Relaxed structures from a DFT study of Sn on W's site at the 1/2⟨111⟩ edge dislocation in W (Im-3m)

They can include metastable forms and reference structures, such as a clean host or a free molecule. Learned potentials proposed many of the starting structures, and made any amorphous part.

The defect in the dipole's cell (SnW608), relaxed in PBEsol with the first 429 atoms held:
609
Lattice="39.8148 0 0 0.4843 31.2347 -2.5757 0 0 7.7272" pbc="T T T"
W 0.711 15.689 -1.291
W 3.355 15.82 -1.294
W 16.659 15.759 -1.286
W 6.01 15.929 -1.294
W 14.012 15.882 -1.284
W 8.679 15.984 -1.291
W 11.351 15.967 -1.287
W 27.293 19.743 -1.307
W 29.903 19.706 -1.28
W 32.508 19.807 -1.268
W 24.691 19.888 -1.308
W 22.074 20.048 -1.298
W 35.114 19.969 -1.275
W 37.748 20.111 -1.284
W 0.592 20.234 -1.29
W 19.429 20.182 -1.291
W 3.272 20.339 -1.292
W 16.762 20.297 -1.286
W 5.967 20.417 -1.292
W 11.377 20.444 -1.288
W 14.076 20.389 -1.286
W 8.672 20.455 -1.29
W 28.317 24.322 -1.302
W 25.301 24.433 -1.316
W 34.634 24.493 -1.264
W 22.467 24.559 -1.307
W 37.432 24.606 -1.277
W 0.388 24.712 -1.285
W 19.688 24.675 -1.297
W 3.152 24.807 -1.289
W 16.925 24.777 -1.291
W 5.909 24.88 -1.291
W 8.663 24.918 -1.29
W 11.415 24.911 -1.289
W 14.168 24.861 -1.289
W 28.538 28.661 -1.29
W 31.413 28.692 -1.287
W 25.661 28.755 -1.287
W 34.294 28.822 -1.287
W 22.781 28.905 -1.29
W 19.92 29.047 -1.291
W 37.164 28.962 -1.287
W 40.011 29.091 -1.287
W 3.028 29.21 -1.289
W 17.08 29.177 -1.29
W 5.849 29.31 -1.29
W 14.257 29.289 -1.29
W 8.653 29.368 -1.291
W 11.45 29.361 -1.29
W 31.744 24.36 -1.244
W 5.374 9.097 -0.057
W 7.901 9.272 -0.063
W 26.541 22.045 -0.076
W 0.574 0.068 -0.001
W 17.627 0.074 -0.002
W 3.426 0.197 -0.001
W 14.772 0.211 -0.003
W 6.273 0.311 -0.003
W 11.928 0.324 0
W 9.102 0.365 -0.002
W 37.372 4.295 -0.003
W 0.37 4.408 -0.006
W 3.21 4.536 -0.01
W 14.991 4.553 0.006
W 6.105 4.687 -0.01
W 12.079 4.715 -0.001
W 9.093 4.819 0
W 37.193 8.722 -0.002
W 39.901 8.827 -0.008
W 2.76 8.949 -0.023
W 10.375 9.293 0.041
W 37.052 13.234 0.002
W 39.701 13.363 0
W 2.523 13.502 -0.004
W 5.157 13.643 -0.005
W 7.801 13.742 -0.004
W 13.098 13.666 0.002
W 10.452 13.753 0
W 34.318 17.644 0.003
W 36.952 17.787 0.001
W 18.472 17.949 0.001
W 39.592 17.923 -0.003
W 2.43 18.047 -0.005
W 5.097 18.148 -0.005
W 15.82 18.071 0.002
W 7.779 18.21 -0.003
W 10.468 18.217 0
W 13.151 18.166 0.002
W 29.042 21.943 -0.008
W 23.981 22.227 -0.038
W 34.084 22.199 0.041
W 36.724 22.337 0.015
W 21.334 22.366 -0.014
W 18.644 22.481 -0.005
W 39.41 22.452 0.003
W 2.308 22.552 -0.002
W 5.031 22.632 -0.004
W 15.933 22.578 -0.001
W 7.758 22.681 -0.003
W 10.486 22.687 -0.001
W 13.212 22.651 0
W 27.516 26.477 0.012
W 30.499 26.459 -0.01
W 24.566 26.638 -0.007
W 33.462 26.607 0.008
W 21.699 26.785 -0.009
W 36.336 26.751 0.008
W 18.875 26.91 -0.005
W 39.164 26.873 0.003
W 2.158 26.983 0
W 16.072 27.02 -0.002
W 4.952 27.076 -0.002
W 7.733 27.134 -0.003
W 10.508 27.145 -0.002
W 13.285 27.104 -0.001
W 33.269 30.965 0
W 36.119 31.087 -0.002
W 38.972 31.217 -0.001
W 12.895 9.13 0.063
W 31.534 22.019 0.076
W 7.845 6.914 1.249
W 36.509 2.071 1.286
W 39.346 2.193 1.285
W 2.385 2.325 1.284
W 13.895 2.44 1.286
W 5.261 2.468 1.286
W 8.141 2.579 1.282
W 11.014 2.568 1.288
W 36.365 6.465 1.286
W 39.13 6.564 1.281
W 2.091 6.674 1.271
W 4.908 6.789 1.259
W 14.248 6.765 1.31
W 11.331 6.902 1.325
W 36.219 10.936 1.29
W 38.894 11.047 1.287
W 1.731 11.175 1.279
W 4.355 11.326 1.27
W 14.775 11.3 1.302
W 6.958 11.479 1.267
W 9.565 11.543 1.288
W 12.173 11.461 1.306
W 36.124 15.464 1.291
W 38.766 15.598 1.287
W 1.592 15.734 1.284
W 14.896 15.844 1.292
W 4.239 15.86 1.281
W 12.24 15.945 1.29
W 6.899 15.955 1.283
W 9.57 15.986 1.287
W 28.16 19.714 1.275
W 30.771 19.728 1.302
W 25.556 19.831 1.266
W 33.374 19.86 1.307
W 22.949 19.998 1.275
W 35.988 20.02 1.298
W 20.313 20.139 1.283
W 38.631 20.154 1.289
W 1.483 20.271 1.284
W 17.653 20.261 1.288
W 4.169 20.369 1.283
W 6.868 20.435 1.285
W 12.278 20.431 1.289
W 14.973 20.361 1.29
W 9.574 20.457 1.287
W 29.625 24.324 1.299
W 26.275 24.381 1.25
W 32.724 24.407 1.321
W 23.402 24.52 1.266
W 35.573 24.531 1.308
W 20.612 24.637 1.277
W 38.357 24.643 1.295
W 1.309 24.746 1.289
W 17.845 24.745 1.283
W 4.072 24.835 1.286
W 15.086 24.836 1.286
W 6.828 24.898 1.285
W 9.58 24.921 1.286
W 12.332 24.899 1.287
W 26.622 28.713 1.289
W 29.496 28.659 1.29
W 32.372 28.73 1.287
W 23.739 28.855 1.287
W 35.253 28.87 1.289
W 20.871 29.001 1.285
W 38.115 29.006 1.289
W 1.141 29.131 1.288
W 18.025 29.135 1.285
W 3.97 29.246 1.286
W 6.786 29.336 1.285
W 12.383 29.343 1.285
W 15.196 29.255 1.286
W 9.586 29.374 1.285
W 3.644 8.994 2.544
W 6.228 9.16 2.504
W 8.746 9.3 2.54
W 27.375 21.99 2.507
W 24.843 22.174 2.525
W 18.579 0.028 2.575
W 1.525 0.112 2.575
W 4.377 0.238 2.574
W 15.724 0.166 2.573
W 7.218 0.338 2.571
W 12.874 0.291 2.574
W 10.042 0.362 2.574
W 35.505 4.226 2.575
W 38.308 4.331 2.572
W 1.313 4.449 2.568
W 4.167 4.583 2.566
W 7.089 4.737 2.574
W 13.058 4.661 2.581
W 10.076 4.81 2.566
W 38.098 8.755 2.572
W 0.982 8.865 2.564
W 13.754 9.07 2.625
W 11.222 9.255 2.642
W 37.936 13.276 2.577
W 0.766 13.408 2.574
W 3.401 13.55 2.571
W 13.976 13.623 2.578
W 6.037 13.683 2.571
W 11.336 13.732 2.577
W 8.685 13.758 2.573
W 32.56 17.559 2.578
W 35.196 17.692 2.578
W 37.831 17.834 2.575
W 19.353 17.905 2.576
W 0.66 17.966 2.572
W 16.705 18.033 2.577
W 3.317 18.084 2.57
W 14.043 18.138 2.578
W 5.99 18.174 2.571
W 8.675 18.219 2.573
W 11.364 18.205 2.576
W 29.852 21.943 2.608
W 32.369 22.081 2.645
W 34.953 22.248 2.605
W 22.222 22.323 2.556
W 19.544 22.444 2.569
W 37.614 22.377 2.585
W 0.498 22.487 2.577
W 16.838 22.548 2.574
W 3.215 22.581 2.572
W 14.12 22.63 2.576
W 5.939 22.653 2.572
W 8.667 22.688 2.573
W 11.395 22.68 2.575
W 28.518 26.434 2.583
W 31.505 26.505 2.575
W 25.536 26.583 2.568
W 22.649 26.739 2.566
W 34.427 26.659 2.583
W 37.282 26.793 2.581
W 19.814 26.871 2.57
W 40.102 26.911 2.577
W 3.09 27.016 2.574
W 17.005 26.986 2.572
W 5.88 27.1 2.573
W 8.658 27.144 2.573
W 11.433 27.137 2.574
W 14.212 27.08 2.574
W 34.218 31.004 2.575
W 37.07 31.13 2.574
W 3.022 6.712 3.841
W 5.87 6.835 3.829
W 5.223 11.382 3.842
W 7.826 11.514 3.846
W 26.424 19.783 3.842
W 23.821 19.945 3.847
W 27.263 24.342 3.824
W 24.346 24.479 3.839
W 21.538 24.598 3.849
W 34.625 1.996 3.863
W 37.454 2.111 3.861
W 0.48 2.236 3.86
W 3.342 2.372 3.86
W 14.856 2.39 3.862
W 6.223 2.512 3.862
W 11.973 2.532 3.86
W 9.099 2.584 3.859
W 37.286 6.497 3.86
W 0.238 6.599 3.854
W 8.96 6.919 3.85
W 12.319 6.864 3.899
W 37.113 10.971 3.865
W 39.78 11.088 3.86
W 2.609 11.222 3.852
W 13.041 11.413 3.883
W 10.437 11.53 3.874
W 34.358 15.382 3.868
W 37.005 15.508 3.865
W 39.646 15.643 3.862
W 2.473 15.778 3.858
W 15.778 15.802 3.867
W 5.124 15.897 3.857
W 13.127 15.916 3.867
W 7.788 15.974 3.86
W 10.46 15.981 3.864
W 29.031 19.7 3.86
W 31.639 19.763 3.882
W 34.242 19.916 3.879
W 21.195 20.095 3.856
W 36.866 20.067 3.87
W 18.542 20.222 3.863
W 39.518 20.195 3.863
W 2.377 20.306 3.859
W 15.868 20.331 3.865
W 5.068 20.395 3.859
W 7.77 20.447 3.861
W 13.178 20.412 3.865
W 10.476 20.453 3.863
W 30.748 24.329 3.899
W 33.686 24.453 3.89
W 36.505 24.568 3.879
W 18.767 24.71 3.857
W 39.28 24.678 3.868
W 2.231 24.778 3.863
W 16.005 24.808 3.861
W 4.99 24.859 3.861
W 7.746 24.911 3.861
W 10.498 24.919 3.862
W 13.25 24.882 3.862
W 27.58 28.676 3.862
W 30.454 28.664 3.868
W 24.7 28.804 3.863
W 33.333 28.774 3.864
W 36.209 28.917 3.865
W 21.824 28.954 3.861
W 39.063 29.049 3.864
W 18.971 29.092 3.86
W 2.086 29.171 3.863
W 16.137 29.217 3.861
W 4.91 29.28 3.861
W 13.319 29.319 3.861
W 7.72 29.356 3.861
W 10.518 29.371 3.861
W 16.676 0.12 5.149
W 5.325 0.277 5.149
W 13.822 0.253 5.149
W 8.161 0.356 5.148
W 36.438 4.259 5.149
W 39.246 4.369 5.146
W 2.259 4.491 5.142
W 5.133 4.634 5.141
W 11.078 4.768 5.137
W 39.001 8.79 5.146
W 1.873 8.905 5.135
W 4.513 9.043 5.108
W 7.064 9.223 5.073
W 1.645 13.455 5.149
W 4.278 13.598 5.146
W 6.918 13.717 5.147
W 38.711 17.879 5.149
W 1.544 18.008 5.147
W 4.206 18.118 5.146
W 6.884 18.195 5.147
W 28.222 21.951 5.107
W 25.703 22.115 5.086
W 23.107 22.277 5.124
W 20.442 22.406 5.141
W 17.742 22.515 5.148
W 4.122 22.608 5.147
W 6.848 22.669 5.148
W 29.501 26.424 5.149
W 23.604 26.691 5.143
W 20.755 26.829 5.144
W 17.939 26.949 5.147
W 6.806 27.119 5.148
W 9.583 27.148 5.149
W 15.141 27.052 5.149
W 39.438 0.025 5.15
W 2.475 0.155 5.151
W 10.984 0.347 5.151
W 14.028 4.606 5.156
W 8.095 4.783 5.159
W 12.057 9.2 5.225
W 9.556 9.3 5.156
W 36.167 13.195 5.154
W 38.819 13.319 5.152
W 14.854 13.577 5.154
W 12.218 13.703 5.154
W 9.568 13.762 5.15
W 33.439 17.599 5.154
W 36.074 17.739 5.153
W 17.589 17.992 5.153
W 14.932 18.106 5.154
W 9.572 18.221 5.15
W 12.259 18.189 5.153
W 30.696 21.97 5.212
W 33.223 22.145 5.207
W 35.836 22.293 5.172
W 38.511 22.415 5.157
W 1.403 22.52 5.151
W 15.027 22.606 5.151
W 9.577 22.69 5.15
W 12.304 22.668 5.151
W 26.515 26.529 5.15
W 32.489 26.555 5.159
W 35.384 26.706 5.16
W 38.225 26.834 5.155
W 1.223 26.947 5.152
W 4.022 27.047 5.15
W 12.358 27.123 5.15
W 32.322 30.931 5.152
W 35.168 31.045 5.15
W 38.021 31.173 5.15
W 35.567 2.032 6.438
W 38.399 2.151 6.436
W 1.431 2.28 6.436
W 15.814 2.339 6.439
W 4.301 2.42 6.437
W 12.933 2.49 6.436
W 7.182 2.55 6.436
W 10.057 2.582 6.439
W 38.208 6.53 6.435
W 1.163 6.636 6.426
W 3.961 6.749 6.413
W 6.849 6.882 6.393
W 38.005 11.008 6.439
W 0.849 11.131 6.433
W 3.483 11.273 6.424
W 6.089 11.435 6.417
W 8.694 11.537 6.429
W 35.241 15.422 6.443
W 37.886 15.553 6.44
W 13.293 6.811 6.466
W 10.273 6.922 6.451
W 13.906 11.357 6.457
W 11.304 11.501 6.455
W 19.297 15.623 -1.288
W 26.243 4.11 0.004
W 29.009 4.097 0
W 31.792 4.121 0.002
W 23.45 4.183 0.004
W 34.574 4.195 0
W 20.655 4.293 0.002
W 17.839 4.414 0.005
W 23.572 8.639 -0.018
W 29.026 8.553 0.015
W 31.752 8.574 0.002
W 34.476 8.634 0.003
W 20.847 8.729 0.005
W 18.152 8.838 0.005
W 15.487 8.968 0.027
W 29.02 13.02 -0.002
W 31.714 13.05 0.003
W 23.661 13.145 -0.004
W 26.342 13.065 0
W 34.39 13.125 0.003
W 21.005 13.254 -0.004
W 18.362 13.385 -0.002
W 15.73 13.529 0.002
W 26.379 17.543 -0.005
W 29.029 17.483 -0.002
W 31.68 17.527 0.003
W 23.742 17.669 -0.004
W 21.11 17.815 -0.002
W 27.612 30.894 -0.002
W 30.437 30.883 0.002
W 24.773 30.988 0.002
W 21.918 31.122 0.001
W 26.32 8.573 0.051
W 25.276 1.924 1.289
W 28.082 1.865 1.286
W 30.877 1.886 1.287
W 22.453 2.02 1.292
W 33.686 1.961 1.288
W 19.622 2.152 1.291
W 16.769 2.289 1.288
W 25.347 6.349 1.289
W 28.111 6.317 1.287
W 30.855 6.331 1.289
W 22.58 6.43 1.291
W 33.607 6.383 1.289
W 19.826 6.532 1.292
W 17.056 6.646 1.3
W 25.418 10.844 1.284
W 28.13 10.797 1.285
W 30.83 10.798 1.289
W 33.53 10.848 1.291
W 22.718 10.921 1.285
W 20.05 11.023 1.286
W 17.399 11.15 1.293
W 25.47 15.329 1.282
W 28.139 15.269 1.283
W 30.809 15.271 1.288
W 33.474 15.346 1.292
W 22.815 15.448 1.284
W 20.176 15.577 1.287
W 17.538 15.714 1.29
W 24.449 8.615 2.523
W 27.167 4.097 2.574
W 29.94 4.096 2.577
W 32.717 4.142 2.577
W 24.379 4.154 2.573
W 21.595 4.261 2.579
W 18.778 4.372 2.579
W 15.945 4.505 2.583
W 27.198 8.563 2.591
W 29.937 8.556 2.573
W 32.659 8.59 2.581
W 21.753 8.697 2.562
W 35.384 8.661 2.576
W 19.048 8.8 2.58
W 16.373 8.922 2.592
W 27.235 13.046 2.57
W 29.923 13.027 2.577
W 24.549 13.116 2.567
W 32.608 13.07 2.578
W 21.893 13.209 2.572
W 35.28 13.159 2.579
W 19.242 13.341 2.573
W 16.607 13.479 2.577
W 27.261 17.513 2.571
W 29.914 17.487 2.577
W 24.621 17.623 2.572
W 21.988 17.766 2.573
W 28.554 30.879 2.576
W 31.377 30.904 2.579
W 25.721 30.95 2.576
W 22.87 31.076 2.578
W 20.016 31.216 2.575
W 26.288 6.289 3.836
W 26.336 10.865 3.832
W 26.213 1.897 3.864
W 29.01 1.868 3.863
W 31.811 1.905 3.863
W 23.397 1.985 3.866
W 20.567 2.108 3.866
W 17.723 2.243 3.865
W 29.027 6.317 3.862
W 31.772 6.345 3.866
W 23.514 6.413 3.868
W 34.527 6.407 3.864
W 20.74 6.493 3.862
W 17.982 6.608 3.873
W 15.19 6.723 3.883
W 29.031 10.791 3.86
W 31.73 10.809 3.866
W 23.625 10.881 3.861
W 34.429 10.875 3.866
W 20.935 10.992 3.857
W 18.28 11.104 3.867
W 15.646 11.248 3.874
W 26.357 15.302 3.858
W 29.027 15.258 3.861
W 31.699 15.289 3.865
W 23.699 15.405 3.858
W 21.055 15.533 3.861
W 18.418 15.669 3.864
W 22.517 4.216 5.149
W 22.597 8.669 5.144
W 25.444 13.092 5.146
W 22.771 13.184 5.144
W 20.122 13.297 5.148
W 28.145 17.492 5.148
W 25.499 17.579 5.146
W 22.865 17.718 5.148
W 26.666 30.917 5.149
W 25.312 4.125 5.152
W 28.095 4.088 5.155
W 30.865 4.106 5.153
W 33.645 4.166 5.152
W 19.718 4.332 5.154
W 16.895 4.459 5.158
Sn 25.386 8.588 5.152
W 28.178 8.555 5.158
W 30.848 8.562 5.156
W 33.573 8.611 5.153
W 36.288 8.691 5.152
W 19.942 8.763 5.151
W 17.255 8.878 5.164
W 14.616 9.018 5.187
W 28.133 13.036 5.153
W 30.819 13.034 5.153
W 33.5 13.095 5.154
W 17.484 13.432 5.151
W 30.796 17.5 5.153
W 20.232 17.86 5.151
W 29.494 30.876 5.152
W 23.822 31.031 5.154
W 20.965 31.167 5.151
W 27.147 1.878 6.439
W 29.946 1.872 6.439
W 32.748 1.932 6.439
W 24.338 1.952 6.441
W 21.514 2.066 6.442
W 18.673 2.196 6.442
W 27.18 6.334 6.438
W 29.944 6.317 6.445
W 32.689 6.363 6.44
W 35.447 6.434 6.439
W 21.661 6.463 6.444
W 18.904 6.569 6.446
W 27.214 10.794 6.434
W 29.932 10.796 6.444
W 32.631 10.825 6.441
W 35.326 10.905 6.442
W 21.825 10.953 6.438
W 19.163 11.063 6.439
W 16.52 11.197 6.448
W 27.247 15.281 6.435
W 29.92 15.261 6.438
W 32.587 15.315 6.443
W 24.584 15.365 6.434
W 21.937 15.486 6.436
W 24.406 6.329 6.47
W 16.125 6.685 6.456
W 24.5 10.909 6.461

The defect in the perfect supercell (SnW215), relaxed in PBEsol with the first 40 atoms held:
216
Lattice="21.8559 0 0 10.9279 20.0759 3.8636 0 0 7.7272" pbc="T T T"
W 13.66 0 0
W 14.571 0 2.576
W 14.571 8.923 2.576
W 9.107 13.384 2.576
W 11.839 13.384 2.576
W 14.571 13.384 2.576
W 17.303 13.384 2.576
W 13.66 2.231 3.864
W 13.66 6.692 3.864
W 13.66 11.153 3.864
W 21.856 15.615 3.864
W 24.588 15.615 3.864
W 27.32 15.615 3.864
W 12.749 0 5.152
W 12.749 8.923 5.152
W 10.017 13.384 5.152
W 12.749 13.384 5.152
W 15.481 13.384 5.152
W 18.213 13.384 5.152
W 23.677 17.845 5.152
W 26.409 17.845 5.152
W 11.839 11.153 6.439
W 14.571 11.153 6.439
W 20.035 15.615 6.439
W 22.767 15.615 6.439
W 25.499 15.615 6.439
W 28.231 15.615 6.439
W 13.66 8.923 7.727
W 10.928 13.384 7.727
W 13.66 13.384 7.727
W 16.392 13.384 7.727
W 24.588 17.845 7.727
W 12.749 11.153 9.015
W 15.481 11.153 9.015
W 20.945 15.615 9.015
W 23.677 15.615 9.015
W 26.409 15.615 9.015
W 29.141 15.615 9.015
W 22.767 17.845 10.303
W 25.499 17.845 10.303
W 8.199 -0.002 0.001
W 10.93 -0.001 0.001
W 16.392 0 0
W 19.123 0 0
W 1.801 2.173 1.32
W 4.55 2.234 1.288
W 7.296 2.222 1.294
W 10.019 2.231 1.288
W 12.751 2.23 1.289
W 15.479 2.231 1.288
W 18.212 2.231 1.288
W 20.938 2.227 1.291
W 7.295 6.698 1.294
W 10.02 6.691 1.287
W 12.751 6.693 1.289
W 15.479 6.693 1.288
W 20.936 6.697 1.29
W 23.656 6.746 1.315
W 6.372 0.002 2.577
W 11.84 0 2.576
W 17.302 0 2.577
W 20.033 -0.002 2.576
W 3.672 4.461 2.631
W 6.381 4.462 2.591
W 9.111 4.461 2.578
W 11.841 4.461 2.577
W 14.569 4.462 2.577
W 17.301 4.461 2.572
W 20.027 4.463 2.579
W 22.77 4.462 2.56
W 6.371 8.92 2.575
W 9.108 8.924 2.577
W 11.839 8.923 2.576
W 17.3 8.924 2.576
W 20.032 8.927 2.575
W 22.763 8.932 2.576
W 25.504 8.933 2.579
W 22.766 13.386 2.576
W 28.232 13.385 2.576
W 2.732 2.219 3.866
W 5.476 2.223 3.865
W 8.2 2.23 3.866
W 10.93 2.231 3.865
W 16.391 2.231 3.864
W 19.122 2.231 3.864
W 21.846 2.223 3.867
W 5.475 6.701 3.862
W 8.199 6.692 3.865
W 10.93 6.692 3.865
W 16.39 6.692 3.863
W 19.121 6.693 3.863
W 21.845 6.701 3.864
W 24.589 6.705 3.863
W 8.197 11.154 3.863
W 10.929 11.153 3.864
W 16.39 11.154 3.863
W 19.123 11.155 3.864
W 21.852 11.162 3.866
W 24.587 11.154 3.863
W 27.323 11.161 3.861
W 10.928 15.613 3.865
W 13.66 15.612 3.864
W 16.392 15.613 3.864
W 19.123 15.614 3.865
W 30.052 15.614 3.863
W 10.921 20.067 3.862
W 13.66 20.06 3.866
W 16.398 20.067 3.869
W 7.294 4.461 5.15
W 20.94 4.462 5.138
W 23.649 4.463 5.098
W 18.211 8.926 5.15
W 23.671 8.934 5.146
W 26.413 8.932 5.149
W 10.02 -0.001 5.152
W 15.481 0 5.152
W 18.212 -0.001 5.151
W 20.949 0.003 5.153
W 4.551 4.462 5.169
W 10.02 4.462 5.157
W 12.751 4.462 5.151
W 15.48 4.462 5.151
W 18.21 4.462 5.151
W 7.287 8.925 5.152
W 10.019 8.923 5.151
W 15.481 8.923 5.152
W 20.949 8.921 5.151
W 7.287 13.386 5.152
W 20.945 13.385 5.151
W 23.679 13.388 5.152
W 26.41 13.387 5.15
W 10.017 17.843 5.154
W 12.75 17.843 5.154
W 15.484 17.841 5.152
W 18.217 17.844 5.151
W 20.947 17.844 5.152
W 29.14 17.845 5.152
W 3.665 2.178 6.413
W 6.386 2.226 6.439
W 9.111 2.23 6.441
W 11.841 2.23 6.44
W 14.569 2.23 6.439
W 17.3 2.232 6.441
W 20.025 2.225 6.435
W 22.771 2.234 6.444
W 6.382 6.696 6.439
W 9.109 6.692 6.441
W 11.841 6.692 6.44
W 14.569 6.693 6.439
W 17.302 6.692 6.44
W 20.025 6.702 6.434
W 22.771 6.69 6.441
W 25.52 6.75 6.409
W 6.375 11.156 6.437
W 9.108 11.155 6.439
W 17.302 11.155 6.439
W 20.031 11.155 6.44
W 22.765 11.158 6.44
W 25.499 11.156 6.438
W 9.105 15.613 6.439
W 11.838 15.612 6.441
W 14.569 15.611 6.439
W 17.303 15.614 6.44
W 11.836 20.067 6.443
W 14.578 20.066 6.446
W 20.037 20.073 6.442
Sn 2.733 4.462 7.729
W 5.534 4.459 7.737
W 8.206 4.461 7.732
W 10.936 4.461 7.728
W 13.66 4.462 7.728
W 16.385 4.462 7.727
W 19.115 4.462 7.723
W 21.787 4.465 7.719
W 5.471 8.932 7.73
W 8.197 8.923 7.728
W 10.929 8.923 7.728
W 16.391 8.924 7.727
W 19.122 8.925 7.727
W 21.85 8.932 7.723
W 24.588 8.939 7.727
W 8.196 13.384 7.728
W 19.125 13.385 7.726
W 21.856 13.386 7.727
W 24.588 13.387 7.727
W 27.32 13.386 7.726
W 10.926 17.838 7.731
W 13.661 17.845 7.729
W 16.396 17.837 7.725
W 19.125 17.844 7.727
W 21.858 17.845 7.728
W 27.319 17.846 7.727
W 30.051 17.845 7.729
W 4.549 6.689 9.013
W 18.21 6.693 9.015
W 7.288 11.155 9.014
W 10.019 11.153 9.015
W 18.211 11.155 9.016
W 20.945 11.155 9.016
W 23.677 11.157 9.015
W 26.411 11.158 9.014
W 10.016 15.614 9.016
W 12.75 15.611 9.017
W 15.482 15.613 9.015
W 18.214 15.612 9.016
W 12.745 20.066 9.013
W 15.486 20.067 9.016
W 18.216 20.073 9.017
W 20.034 13.387 10.302
W 25.498 13.388 10.302
W 11.837 17.841 10.305
W 14.571 17.842 10.303
W 17.303 17.844 10.303
W 20.037 17.844 10.303
W 28.23 17.845 10.303
W 30.96 17.843 10.305
